Relaxed structures from a DFT study of an adatom of Mo on free-standing monolayer 2H-MoTe2

They can include metastable forms and reference structures, such as a clean host or a free molecule. Learned potentials proposed many of the starting structures, and made any amorphous part.

A slab (Mo37Te72, charge -1, net moment 5 μB), relaxed in r2SCAN+rVV10:
109
Lattice="21.2375 0 0 -10.6187 18.3922 0 0 0 20" pbc="T T F"
Te 10.618 2.04 7.303
Te 14.167 2.039 7.313
Te 17.711 2.032 7.332
Te 3.552 2.092 7.278
Te 7.071 2.053 7.317
Te -1.766 5.093 7.323
Te 1.772 5.106 7.328
Te 5.311 5.123 7.308
Te 8.849 5.11 7.3
Te 12.392 5.105 7.302
Te 15.934 5.1 7.311
Te -3.538 8.17 7.304
Te -0.001 8.166 7.309
Te 3.535 8.179 7.299
Te 7.071 8.175 7.298
Te 10.615 8.171 7.298
Te 14.158 8.175 7.304
Te -5.31 11.243 7.304
Te -1.769 11.235 7.308
Te 1.768 11.237 7.303
Te 5.299 11.236 7.298
Te 8.833 11.226 7.309
Te 12.374 11.243 7.315
Te -7.086 14.318 7.348
Te -3.527 14.297 7.294
Te 0.004 14.301 7.305
Te 3.543 14.304 7.309
Te 7.075 14.299 7.326
Te 10.569 14.261 7.267
Te -5.311 17.373 7.334
Te -1.772 17.365 7.31
Te 1.773 17.367 7.306
Te 5.322 17.37 7.323
Te 0.018 2.013 7.383
Te -8.819 17.35 7.441
Te 8.88 17.362 7.385
Mo 7.095 0.01 9.105
Mo 17.681 0.005 9.135
Mo 3.621 0.154 9.13
Mo 1.828 3.075 9.129
Mo 5.297 3.093 9.112
Mo 8.854 3.073 9.097
Mo 12.388 3.062 9.097
Mo 15.932 3.061 9.113
Mo 19.452 3.072 9.134
Mo -3.539 6.132 9.104
Mo -0.005 6.133 9.115
Mo 7.084 6.141 9.096
Mo 10.619 6.13 9.093
Mo 14.16 6.129 9.096
Mo 3.547 6.153 9.103
Mo -5.306 9.194 9.095
Mo -1.768 9.191 9.099
Mo 1.769 9.195 9.099
Mo 5.301 9.198 9.095
Mo 8.84 9.181 9.095
Mo 12.379 9.188 9.095
Mo 7.057 12.239 9.103
Mo 14.159 12.239 9.102
Mo -3.533 12.264 9.1
Mo 0.005 12.257 9.098
Mo 3.537 12.256 9.099
Mo 10.585 12.258 9.111
Mo 12.261 15.178 9.128
Mo -5.246 15.31 9.117
Mo -1.766 15.309 9.101
Mo 1.772 15.322 9.1
Mo 5.3 15.324 9.115
Mo 8.864 15.261 9.128
Mo 0.005 18.389 9.097
Mo 3.538 18.386 9.105
Mo 21.228 0.002 9.2
Te 10.617 2.042 10.889
Te 14.151 2.042 10.896
Te 17.684 2.048 10.93
Te 7.086 2.056 10.891
Te -1.779 5.129 10.913
Te 1.785 5.138 10.903
Te 5.321 5.135 10.898
Te 8.852 5.113 10.889
Te 12.388 5.108 10.886
Te 15.924 5.113 10.896
Te -3.542 8.178 10.894
Te 0 8.181 10.899
Te 3.539 8.186 10.898
Te 7.073 8.175 10.892
Te 10.615 8.168 10.889
Te 14.157 8.175 10.886
Te -5.307 11.235 10.893
Te -1.767 11.235 10.89
Te 1.767 11.237 10.893
Te 5.295 11.229 10.899
Te 8.828 11.212 10.896
Te 12.379 11.229 10.889
Te -7.07 14.286 10.883
Te -3.513 14.288 10.918
Te 0.005 14.299 10.894
Te 3.53 14.295 10.9
Te 7.055 14.272 10.904
Te -8.728 17.295 10.884
Te -5.276 17.373 10.901
Te -1.763 17.365 10.89
Te 1.764 17.366 10.894
Te 5.285 17.362 10.914
Te 0.02 2.122 10.959
Te 3.575 2.107 10.98
Te 10.568 14.235 10.988
Te 8.788 17.306 10.959
Mo -10.545 18.346 12.733

A slab (Mo37Te72, charge -1, net moment 3 μB), relaxed in r2SCAN+rVV10:
109
Lattice="21.2375 0 0 -10.6187 18.3922 0 0 0 20" pbc="T T F"
Te 10.613 2.039 7.522
Te 14.167 2.039 7.539
Te -1.767 5.11 7.539
Te 8.839 5.101 7.52
Te 12.384 5.102 7.509
Te 15.93 5.099 7.523
Te -3.535 8.181 7.496
Te 0.007 8.172 7.523
Te 3.54 8.176 7.519
Te 7.074 8.169 7.518
Te 10.612 8.169 7.506
Te 14.157 8.171 7.5
Te -5.301 11.241 7.495
Te -1.761 11.246 7.505
Te 1.777 11.246 7.515
Te 5.31 11.246 7.517
Te 8.849 11.245 7.532
Te 12.382 11.243 7.518
Te -7.077 14.308 7.538
Te -3.54 14.314 7.525
Te 0.008 14.311 7.517
Te 3.558 14.317 7.538
Te 10.615 14.3 7.537
Te -1.77 17.37 7.524
Te 1.777 17.369 7.523
Te 3.521 2.032 7.598
Te 7.059 2.039 7.552
Te 17.698 2.04 7.552
Te 1.769 5.095 7.563
Te 5.297 5.092 7.55
Te 7.098 14.323 7.562
Te -5.327 17.379 7.568
Te 5.337 17.38 7.568
Te -0.003 1.998 7.725
Te -8.895 17.391 7.724
Te 8.916 17.407 7.729
Mo 8.85 3.064 9.322
Mo 12.381 3.067 9.313
Mo 15.932 3.068 9.34
Mo -0.001 6.149 9.341
Mo 7.079 6.131 9.319
Mo 10.616 6.128 9.304
Mo 14.15 6.132 9.299
Mo -3.548 6.162 9.306
Mo 3.539 6.158 9.333
Mo -5.305 9.199 9.288
Mo -1.771 9.206 9.3
Mo 1.773 9.208 9.312
Mo 5.307 9.202 9.311
Mo 8.848 9.186 9.307
Mo 12.386 9.186 9.296
Mo -7.058 12.238 9.303
Mo -3.533 12.256 9.3
Mo 0.005 12.265 9.306
Mo 3.541 12.261 9.317
Mo 7.065 12.25 9.324
Mo 10.623 12.262 9.332
Mo -5.296 15.318 9.342
Mo -1.759 15.324 9.315
Mo 1.77 15.328 9.32
Mo -3.519 18.378 9.337
Mo 0.004 18.387 9.316
Mo 3.526 18.384 9.331
Mo 3.601 0.021 9.415
Mo 17.651 0.061 9.393
Mo 1.822 3.117 9.413
Mo 5.302 3.061 9.366
Mo 19.376 3.122 9.371
Mo 8.886 15.245 9.382
Mo 12.378 15.214 9.361
Mo 5.312 15.328 9.354
Mo 0.019 0.015 9.6
Te 7.098 2.039 11.129
Te 10.621 2.041 11.109
Te 14.143 2.049 11.114
Te 5.315 5.129 11.127
Te 8.853 5.112 11.107
Te 12.386 5.114 11.098
Te 15.917 5.133 11.103
Te -1.808 5.186 11.135
Te -3.546 8.198 11.096
Te -0.005 8.207 11.11
Te 3.543 8.203 11.116
Te 7.079 8.178 11.104
Te 10.622 8.17 11.096
Te 14.161 8.177 11.085
Te -5.295 11.224 11.095
Te -1.766 11.243 11.096
Te 1.768 11.246 11.107
Te 5.301 11.233 11.116
Te 8.847 11.221 11.108
Te 12.402 11.217 11.098
Te -7.041 14.236 11.129
Te -3.518 14.285 11.112
Te 0.004 14.299 11.109
Te 3.53 14.297 11.122
Te 7.064 14.262 11.144
Te -1.746 17.358 11.12
Te 1.759 17.365 11.12
Te 3.563 2.058 11.206
Te 17.662 2.078 11.194
Te 1.787 5.19 11.16
Te 10.63 14.251 11.191
Te -5.239 17.346 11.161
Te 5.266 17.372 11.152
Te -0.04 2.331 11.287
Te -8.644 17.193 11.29
Te 8.708 17.277 11.297
Mo 0.07 0.052 12.505

A slab (Mo37Te72, charge -1, net moment 5 μB), relaxed in r2SCAN+rVV10:
109
Lattice="21.2375 0 0 -10.6187 18.3922 0 0 0 20" pbc="T T F"
Te 7.074 8.176 7.449
Te -3.521 14.293 7.441
Te 10.616 2.042 7.459
Te 14.171 2.04 7.48
Te 17.714 2.033 7.514
Te 3.548 2.104 7.459
Te 7.065 2.055 7.482
Te -1.765 5.093 7.496
Te 1.771 5.11 7.5
Te 5.31 5.123 7.477
Te 8.849 5.111 7.453
Te 12.392 5.106 7.454
Te 15.936 5.098 7.48
Te -3.538 8.171 7.456
Te 0 8.165 7.47
Te 3.536 8.182 7.452
Te 10.616 8.172 7.453
Te 14.157 8.176 7.459
Te -5.311 11.245 7.462
Te -1.769 11.235 7.459
Te 1.769 11.239 7.451
Te 5.3 11.237 7.451
Te 8.836 11.23 7.478
Te 12.371 11.245 7.481
Te -7.094 14.322 7.539
Te 0.004 14.304 7.458
Te 3.546 14.307 7.47
Te 7.077 14.302 7.5
Te 10.568 14.264 7.455
Te -5.331 17.373 7.536
Te -1.776 17.366 7.464
Te 1.772 17.368 7.456
Te 5.327 17.372 7.497
Te 0.023 1.985 7.666
Te -8.837 17.362 7.699
Te 8.913 17.376 7.667
Mo 10.621 6.129 9.246
Mo -5.303 9.195 9.249
Mo 5.303 9.198 9.247
Mo 0.007 12.257 9.248
Mo 0.004 18.386 9.249
Mo 7.111 0.013 9.27
Mo 17.635 0.028 9.337
Mo 3.628 0.201 9.342
Mo 1.874 3.12 9.335
Mo 5.299 3.097 9.289
Mo 8.853 3.077 9.253
Mo 12.385 3.067 9.253
Mo 15.934 3.061 9.288
Mo 19.409 3.107 9.336
Mo -3.538 6.148 9.268
Mo -0.004 6.142 9.286
Mo 7.089 6.147 9.252
Mo 14.154 6.131 9.253
Mo 3.546 6.17 9.267
Mo -1.77 9.194 9.253
Mo 1.772 9.204 9.252
Mo 8.839 9.176 9.251
Mo 12.379 9.186 9.253
Mo 7.046 12.235 9.267
Mo 14.163 12.225 9.27
Mo -3.527 12.266 9.255
Mo 3.533 12.253 9.252
Mo 10.586 12.254 9.289
Mo 12.25 15.146 9.341
Mo 8.853 15.203 9.335
Mo -5.217 15.276 9.292
Mo -1.767 15.308 9.255
Mo 1.769 15.325 9.253
Mo 5.297 15.322 9.286
Mo 3.525 18.38 9.268
Mo -10.597 18.382 9.533
Te 10.617 2.041 11.041
Te 8.856 5.116 11.043
Te 12.385 5.11 11.043
Te 7.072 8.177 11.048
Te 10.615 8.164 11.044
Te 14.158 8.176 11.04
Te -1.762 11.237 11.043
Te 1.765 11.241 11.048
Te 0.006 14.297 11.044
Te -1.753 17.362 11.05
Te 14.137 2.042 11.056
Te 7.099 2.059 11.056
Te 17.663 2.062 11.128
Te 15.917 5.126 11.056
Te -1.792 5.173 11.095
Te 1.797 5.188 11.09
Te 5.329 5.154 11.058
Te -3.544 8.192 11.054
Te 0.001 8.2 11.056
Te 3.542 8.203 11.055
Te -5.296 11.228 11.051
Te 5.285 11.221 11.056
Te 8.819 11.199 11.057
Te 12.384 11.214 11.056
Te 7.023 14.239 11.09
Te -7.041 14.254 11.063
Te -3.488 14.274 11.092
Te 3.517 14.289 11.056
Te -8.616 17.234 11.097
Te -5.244 17.361 11.067
Te 1.752 17.363 11.053
Te 5.244 17.355 11.095
Te 3.599 2.142 11.189
Te 0.022 2.242 11.154
Te 10.56 14.201 11.192
Te 8.686 17.248 11.158
Mo -10.551 18.352 12.559

A slab (Mo37Te72, charge -1, net moment 5 μB), relaxed in r2SCAN+rVV10:
109
Lattice="21.2375 0 0 -10.6187 18.3922 0 0 0 20" pbc="T T F"
Te -0.001 2.042 7.141
Te 3.545 2.041 7.111
Te 7.083 2.04 7.107
Te 10.62 2.041 7.107
Te 14.158 2.042 7.111
Te 17.702 2.041 7.139
Te -1.768 5.098 7.132
Te 1.772 5.112 7.111
Te 5.311 5.108 7.108
Te 8.851 5.108 7.103
Te 12.392 5.108 7.107
Te 15.931 5.111 7.111
Te -3.535 8.169 7.119
Te 0.001 8.17 7.119
Te 3.54 8.176 7.107
Te 7.08 8.174 7.103
Te 10.622 8.174 7.103
Te 14.162 8.176 7.108
Te -5.305 11.24 7.113
Te -1.767 11.238 7.116
Te 1.771 11.24 7.114
Te 5.309 11.239 7.107
Te 8.851 11.24 7.107
Te 12.394 11.239 7.108
Te -7.08 14.308 7.119
Te -3.538 14.305 7.116
Te 0.005 14.306 7.116
Te 3.546 14.309 7.118
Te 7.079 14.302 7.11
Te 10.624 14.303 7.11
Te -8.856 17.375 7.131
Te -5.311 17.37 7.119
Te -1.767 17.368 7.113
Te 1.778 17.371 7.118
Te 5.32 17.375 7.13
Te 8.85 17.372 7.139
Mo 3.541 0.003 8.914
Mo 7.083 0.001 8.904
Mo 10.621 0.001 8.904
Mo 14.163 0.005 8.913
Mo 17.699 -0.001 8.936
Mo -1.77 3.064 8.936
Mo 1.792 3.077 8.901
Mo 5.318 3.064 8.9
Mo 8.851 3.066 8.898
Mo 12.386 3.064 8.9
Mo 15.912 3.076 8.901
Mo 0.005 6.128 8.914
Mo 3.544 6.136 8.9
Mo 7.083 6.131 8.895
Mo 10.619 6.131 8.895
Mo 14.16 6.134 8.9
Mo 17.696 6.126 8.914
Mo -5.309 9.195 8.904
Mo -1.767 9.196 8.909
Mo 1.774 9.196 8.904
Mo 5.312 9.195 8.898
Mo 8.851 9.193 8.895
Mo 12.39 9.195 8.898
Mo -7.077 12.259 8.904
Mo -3.536 12.261 8.907
Mo 0.002 12.262 8.907
Mo 3.543 12.26 8.904
Mo 7.078 12.257 8.9
Mo 10.624 12.258 8.9
Mo -5.306 15.326 8.909
Mo -1.766 15.326 8.906
Mo 1.773 15.327 8.909
Mo 5.318 15.325 8.913
Mo 8.851 15.303 8.9
Mo 12.385 15.324 8.913
Mo -10.618 18.39 8.936
Te 3.555 2.049 10.701
Te 7.086 2.045 10.694
Te 10.617 2.046 10.693
Te 0.016 2.051 10.726
Te 14.147 2.051 10.701
Te 17.684 2.051 10.726
Te -1.768 5.118 10.715
Te 1.784 5.116 10.701
Te 5.316 5.111 10.688
Te 8.851 5.111 10.688
Te 12.386 5.111 10.688
Te 15.918 5.116 10.702
Te -3.54 8.176 10.699
Te 0.005 8.177 10.7
Te 3.546 8.176 10.694
Te 7.083 8.172 10.688
Te 10.619 8.173 10.688
Te 14.156 8.175 10.693
Te -5.308 11.239 10.696
Te -1.767 11.24 10.699
Te 1.774 11.239 10.696
Te 5.312 11.234 10.693
Te 8.851 11.234 10.688
Te 12.39 11.234 10.693
Te -7.077 14.301 10.699
Te -3.536 14.304 10.699
Te 0.003 14.305 10.699
Te 3.542 14.301 10.699
Te 7.081 14.289 10.701
Te 10.622 14.29 10.701
Te -8.838 17.364 10.715
Te -5.303 17.371 10.699
Te -1.767 17.371 10.696
Te 1.77 17.372 10.699
Te 5.302 17.364 10.716
Te 8.851 17.351 10.725
Mo 19.468 1.016 12.897

A slab (Mo37Te72, charge -1, net moment 1 μB), relaxed in r2SCAN+rVV10:
109
Lattice="21.2375 0 0 -10.6187 18.3922 0 0 0 20" pbc="T T F"
Te 3.517 2.029 7.641
Te 7.058 2.039 7.593
Te 10.616 2.04 7.568
Te 14.174 2.04 7.591
Te 17.708 2.036 7.621
Te -1.768 5.107 7.598
Te 1.768 5.102 7.603
Te 5.298 5.092 7.589
Te 8.842 5.101 7.564
Te 12.389 5.102 7.559
Te 15.934 5.097 7.579
Te -3.536 8.182 7.551
Te 0.003 8.172 7.572
Te 3.539 8.18 7.56
Te 7.076 8.17 7.562
Te 10.616 8.17 7.556
Te 14.159 8.171 7.556
Te -5.304 11.243 7.552
Te -1.765 11.248 7.558
Te 1.775 11.248 7.561
Te 5.311 11.246 7.561
Te 8.854 11.246 7.583
Te 12.384 11.243 7.576
Te -7.088 14.312 7.604
Te -3.549 14.316 7.579
Te 0.005 14.312 7.565
Te 3.561 14.319 7.588
Te 7.101 14.322 7.612
Te 10.619 14.303 7.608
Te -5.334 17.377 7.617
Te -1.772 17.37 7.569
Te 1.778 17.37 7.568
Te 5.344 17.381 7.62
Te -0.005 2.008 7.759
Te -8.904 17.389 7.779
Te 8.925 17.407 7.805
Mo -5.303 9.201 9.345
Mo 1.816 3.122 9.447
Mo 5.301 3.062 9.406
Mo 8.849 3.063 9.364
Mo 12.384 3.067 9.361
Mo 15.934 3.069 9.398
Mo 19.394 3.122 9.435
Mo 0.001 6.149 9.39
Mo 7.079 6.13 9.361
Mo 10.618 6.127 9.351
Mo 14.154 6.131 9.354
Mo -3.547 6.165 9.363
Mo 3.542 6.161 9.372
Mo -1.772 9.207 9.352
Mo 1.774 9.209 9.357
Mo 5.307 9.202 9.353
Mo 8.849 9.184 9.355
Mo 12.387 9.185 9.351
Mo -7.058 12.237 9.364
Mo 7.064 12.247 9.372
Mo -3.535 12.258 9.355
Mo 0.004 12.267 9.354
Mo 3.541 12.259 9.362
Mo 10.624 12.256 9.392
Mo 8.877 15.233 9.446
Mo 12.375 15.225 9.438
Mo -5.304 15.321 9.399
Mo -1.762 15.326 9.363
Mo 1.768 15.33 9.366
Mo 5.318 15.328 9.406
Mo -3.521 18.381 9.38
Mo 0.003 18.386 9.361
Mo 3.526 18.383 9.38
Mo 3.587 0.02 9.459
Mo 17.65 0.052 9.456
Mo 0.034 0.046 9.643
Te 12.386 5.112 11.149
Te 7.077 8.174 11.148
Te 10.62 8.166 11.146
Te 14.162 8.175 11.14
Te -1.764 11.245 11.148
Te 7.094 2.042 11.172
Te 10.619 2.041 11.153
Te 14.142 2.047 11.166
Te 3.556 2.061 11.246
Te 5.314 5.128 11.168
Te 8.851 5.11 11.151
Te 15.919 5.133 11.16
Te -1.803 5.192 11.192
Te 1.794 5.19 11.201
Te -3.544 8.202 11.153
Te -0.001 8.207 11.158
Te 3.544 8.202 11.158
Te -5.292 11.224 11.154
Te 1.768 11.246 11.153
Te 5.298 11.228 11.162
Te 8.842 11.215 11.159
Te 12.402 11.212 11.158
Te -7.038 14.233 11.194
Te 7.053 14.245 11.203
Te -3.519 14.291 11.164
Te 0.003 14.302 11.156
Te 3.527 14.296 11.167
Te -5.244 17.357 11.207
Te -1.75 17.362 11.165
Te 1.756 17.365 11.167
Te 5.255 17.37 11.208
Te 17.669 2.076 11.25
Te 10.625 14.245 11.253
Te -0.021 2.347 11.364
Te -8.622 17.186 11.407
Te 8.639 17.221 11.425
Mo 0.024 0.026 12.449

A slab (Mo37Te72, charge -1, net moment 5 μB), relaxed in HSE06:
109
Lattice="21.0747 0 0 -10.5374 18.2512 0 0 0 20" pbc="T T F"
Te 7.007 2.041 7.428
Te 10.538 2.025 7.406
Te 14.073 2.021 7.427
Te 3.51 2.104 7.399
Te -1.758 5.08 7.429
Te 1.761 5.099 7.433
Te 5.27 5.091 7.409
Te 8.782 5.067 7.399
Te 12.3 5.06 7.401
Te 15.815 5.059 7.413
Te -3.512 8.117 7.394
Te -0.002 8.118 7.402
Te 3.504 8.128 7.391
Te 7.014 8.106 7.391
Te 10.533 8.099 7.392
Te 14.051 8.106 7.402
Te 5.246 11.142 7.386
Te 8.751 11.127 7.413
Te 12.28 11.145 7.417
Te -5.264 11.154 7.395
Te -1.755 11.155 7.4
Te 1.75 11.159 7.392
Te 10.483 14.12 7.364
Te -7.025 14.191 7.448
Te -3.49 14.186 7.381
Te 0.005 14.201 7.399
Te 3.52 14.201 7.418
Te 6.997 14.161 7.397
Te -1.759 17.238 7.409
Te 1.767 17.239 7.402
Te 5.302 17.239 7.427
Te 17.597 2.018 7.453
Te 0.023 2.061 7.497
Te -5.29 17.242 7.464
Te -8.779 17.222 7.618
Te 8.867 17.208 7.59
Mo 7.05 0.011 9.204
Mo 12.296 3.038 9.191
Mo 15.827 3.045 9.218
Mo 5.254 3.091 9.219
Mo 8.785 3.05 9.192
Mo -3.522 6.108 9.198
Mo -0.004 6.114 9.211
Mo 3.526 6.132 9.198
Mo 7.03 6.094 9.188
Mo 10.54 6.078 9.183
Mo 14.054 6.075 9.188
Mo -5.259 9.126 9.182
Mo -1.757 9.129 9.186
Mo 1.752 9.139 9.185
Mo 5.256 9.128 9.181
Mo 8.767 9.094 9.183
Mo 12.283 9.104 9.184
Mo 6.97 12.136 9.194
Mo 10.496 12.134 9.206
Mo 14.065 12.128 9.194
Mo -3.502 12.17 9.187
Mo 0.005 12.17 9.183
Mo 3.504 12.153 9.186
Mo 8.745 15.015 9.237
Mo 12.162 14.979 9.241
Mo -5.184 15.157 9.213
Mo -1.75 15.197 9.191
Mo 1.754 15.215 9.189
Mo 5.279 15.205 9.211
Mo 0.011 18.246 9.189
Mo 3.518 18.233 9.203
Mo 17.531 0.01 9.253
Mo 3.589 0.195 9.257
Mo -1.764 3.095 9.252
Mo 1.804 3.113 9.253
Mo 0.015 0.161 9.376
Te -8.637 17.128 10.943
Te 7.032 2.043 10.98
Te 10.538 2.025 10.974
Te 14.049 2.023 10.98
Te 17.562 2.039 11.027
Te -1.779 5.145 11.007
Te 5.283 5.118 10.991
Te 8.787 5.074 10.974
Te 12.295 5.067 10.972
Te 15.802 5.084 10.987
Te 1.782 5.165 11.004
Te -3.517 8.134 10.98
Te -0.002 8.145 10.984
Te 3.51 8.146 10.983
Te 7.014 8.111 10.974
Te 10.533 8.098 10.972
Te 14.051 8.11 10.965
Te -5.256 11.142 10.978
Te 5.238 11.131 10.985
Te 8.741 11.106 10.973
Te 12.288 11.125 10.969
Te -1.751 11.156 10.969
Te 1.748 11.16 10.976
Te -6.993 14.143 10.986
Te 6.963 14.118 11.029
Te -3.469 14.17 11.013
Te 0.007 14.194 10.975
Te 3.502 14.186 10.972
Te 8.719 17.11 10.992
Te -5.229 17.228 10.985
Te -1.743 17.232 10.979
Te 1.752 17.233 10.984
Te 5.243 17.222 11.015
Te 3.545 2.131 11.087
Te 0.021 2.259 11.096
Te 10.477 14.072 11.095
Mo -10.472 18.242 12.636

A slab (Mo37Te72, charge -1, net moment 3 μB), relaxed in HSE06:
109
Lattice="21.0747 0 0 -10.5374 18.2512 0 0 0 20" pbc="T T F"
Te 10.526 2.027 7.425
Te 14.053 2.022 7.449
Te -1.766 5.13 7.41
Te 8.769 5.062 7.427
Te 12.289 5.065 7.423
Te 15.81 5.078 7.437
Te -3.509 8.134 7.409
Te 0.007 8.117 7.439
Te 3.512 8.113 7.423
Te 7.019 8.101 7.426
Te 10.532 8.109 7.423
Te 14.049 8.11 7.412
Te -5.247 11.144 7.408
Te 5.267 11.149 7.425
Te -1.742 11.161 7.409
Te 1.763 11.159 7.417
Te 8.777 11.158 7.449
Te 12.304 11.152 7.437
Te -6.977 14.155 7.406
Te -3.505 14.199 7.438
Te 0.008 14.198 7.417
Te 3.527 14.204 7.45
Te 7.021 14.192 7.436
Te -1.755 17.236 7.422
Te 1.752 17.237 7.424
Te 5.265 17.236 7.436
Te 3.476 2.008 7.499
Te 6.998 2.021 7.457
Te 17.558 2.036 7.485
Te 1.749 5.065 7.468
Te 5.25 5.051 7.456
Te 10.541 14.186 7.482
Te -5.278 17.233 7.465
Te -0.046 2.045 7.605
Te -8.798 17.193 7.612
Te 8.843 17.273 7.657
Mo 8.775 3.04 9.219
Mo 12.278 3.04 9.213
Mo 15.788 3.067 9.238
Mo -3.509 6.14 9.216
Mo -0.016 6.103 9.242
Mo 3.507 6.115 9.232
Mo 7.021 6.079 9.219
Mo 10.531 6.08 9.207
Mo 14.043 6.094 9.206
Mo -5.263 9.128 9.198
Mo -1.758 9.149 9.205
Mo 1.768 9.142 9.212
Mo 5.265 9.122 9.212
Mo 8.772 9.112 9.213
Mo 12.3 9.114 9.206
Mo -6.973 12.142 9.215
Mo 10.55 12.139 9.237
Mo -3.493 12.154 9.205
Mo 0.007 12.171 9.205
Mo 3.511 12.156 9.214
Mo 6.993 12.164 9.228
Mo -5.263 15.187 9.24
Mo -1.736 15.211 9.211
Mo 1.746 15.213 9.214
Mo 5.28 15.216 9.246
Mo -3.49 18.229 9.231
Mo -0.005 18.249 9.211
Mo 3.494 18.225 9.228
Mo 3.583 0.001 9.303
Mo 17.432 0.017 9.288
Mo 5.249 3.031 9.259
Mo 1.789 3.102 9.305
Mo -1.857 3.23 9.277
Mo -8.668 15.022 9.274
Mo 8.73 15.086 9.287
Mo 0.096 0.07 9.461
Te 7.034 2.018 11.014
Te 10.531 2.026 11.001
Te 14.028 2.028 11.001
Te 1.768 5.15 11.048
Te 5.267 5.083 11.015
Te 8.781 5.069 11.001
Te 12.29 5.072 10.991
Te 15.797 5.107 11
Te 3.515 8.137 11.012
Te 7.021 8.107 11.001
Te 10.538 8.106 10.992
Te 14.053 8.113 10.991
Te -3.517 8.153 11
Te 0.001 8.15 10.998
Te -5.235 11.129 11
Te 5.253 11.137 11.009
Te 8.77 11.134 11.001
Te 12.321 11.127 10.999
Te -1.742 11.162 10.998
Te 1.755 11.162 11.001
Te -3.48 14.178 10.997
Te 0.006 14.19 11.001
Te 3.499 14.188 10.998
Te -5.196 17.207 11.048
Te -1.734 17.226 11.011
Te 1.734 17.232 11.008
Te 3.518 2.031 11.081
Te 17.514 2.071 11.051
Te -0.062 2.299 11.123
Te -1.796 5.203 11.077
Te -6.93 14.094 11.076
Te 6.973 14.139 11.07
Te 10.55 14.131 11.051
Te -8.592 17.053 11.103
Te 5.194 17.22 11.07
Te 8.669 17.171 11.051
Mo 0.091 0.055 12.594

A slab (Mo37Te72, charge -1, net moment 3 μB), relaxed in HSE06:
109
Lattice="21.0747 0 0 -10.5374 18.2512 0 0 0 20" pbc="T T F"
Te 3.517 2.12 7.327
Te 10.461 14.145 7.327
Te -3.449 14.159 7.316
Te 7.008 2.034 7.392
Te 10.526 2.024 7.393
Te 14.054 2.029 7.396
Te 17.575 2.021 7.412
Te -1.757 5.064 7.402
Te 1.761 5.093 7.399
Te 5.273 5.087 7.403
Te 8.781 5.074 7.38
Te 12.293 5.07 7.381
Te 15.807 5.066 7.396
Te -3.511 8.112 7.378
Te 0.006 8.107 7.389
Te 3.514 8.124 7.376
Te 7.02 8.114 7.375
Te 10.534 8.11 7.38
Te 14.048 8.123 7.393
Te -1.743 11.142 7.387
Te 5.259 11.146 7.376
Te 8.768 11.141 7.403
Te -5.263 11.169 7.387
Te 1.763 11.15 7.375
Te 12.28 11.165 7.392
Te 0.017 14.19 7.387
Te 3.519 14.193 7.389
Te 7.008 14.18 7.399
Te -1.766 17.225 7.387
Te 1.757 17.236 7.378
Te 5.273 17.241 7.402
Te 0.029 2.017 7.48
Te -7.039 14.239 7.476
Te -8.753 17.221 7.524
Te -5.313 17.229 7.476
Te 8.805 17.218 7.48
Mo 7.055 0.021 9.177
Mo 17.533 0.008 9.21
Mo 3.519 0.255 9.21
Mo 12.291 3.047 9.171
Mo 15.811 3.039 9.189
Mo 1.835 3.101 9.21
Mo 5.247 3.06 9.191
Mo 8.768 3.057 9.171
Mo 19.297 3.064 9.21
Mo -3.515 6.096 9.178
Mo -0.002 6.09 9.186
Mo 3.513 6.123 9.178
Mo 7.038 6.103 9.172
Mo 10.538 6.083 9.168
Mo 14.044 6.084 9.171
Mo -5.252 9.132 9.168
Mo -1.752 9.112 9.17
Mo 1.765 9.132 9.17
Mo 5.265 9.128 9.169
Mo 8.771 9.104 9.172
Mo 12.274 9.129 9.171
Mo 6.991 12.148 9.178
Mo 14.047 12.131 9.177
Mo -3.481 12.178 9.172
Mo 0.021 12.156 9.168
Mo 3.511 12.157 9.17
Mo 10.511 12.178 9.191
Mo -5.084 15.103 9.188
Mo 8.77 15.111 9.209
Mo 12.076 15.076 9.21
Mo -1.749 15.178 9.172
Mo 1.77 15.213 9.17
Mo 5.263 15.208 9.186
Mo 0.003 18.234 9.168
Mo 3.501 18.247 9.178
Mo -0.003 0.002 9.269
Te 10.526 2.023 10.945
Te 14.049 8.124 10.945
Te -7.016 14.201 10.909
Te -8.647 17.16 10.917
Te -5.269 17.227 10.909
Te 7.026 2.034 10.965
Te 14.036 2.03 10.961
Te 17.55 2.035 10.993
Te 0.028 2.134 10.985
Te -1.77 5.105 10.979
Te 1.773 5.132 10.982
Te 5.282 5.103 10.956
Te 8.784 5.076 10.959
Te 12.29 5.072 10.958
Te 15.798 5.081 10.961
Te -3.514 8.123 10.964
Te 0.005 8.123 10.961
Te 3.516 8.134 10.967
Te 7.019 8.115 10.964
Te 10.534 8.106 10.959
Te -1.74 11.142 10.951
Te 5.251 11.139 10.968
Te 8.759 11.126 10.956
Te 12.289 11.15 10.965
Te -5.256 11.16 10.956
Te 1.76 11.151 10.963
Te -3.432 14.149 11.038
Te 6.98 14.15 10.982
Te 0.018 14.188 10.951
Te 3.505 14.185 10.961
Te -1.755 17.223 10.956
Te 1.746 17.233 10.964
Te 5.232 17.232 10.979
Te 8.704 17.16 10.985
Te 3.539 2.134 11.082
Te 10.458 14.12 11.082
Mo -10.459 18.206 12.684
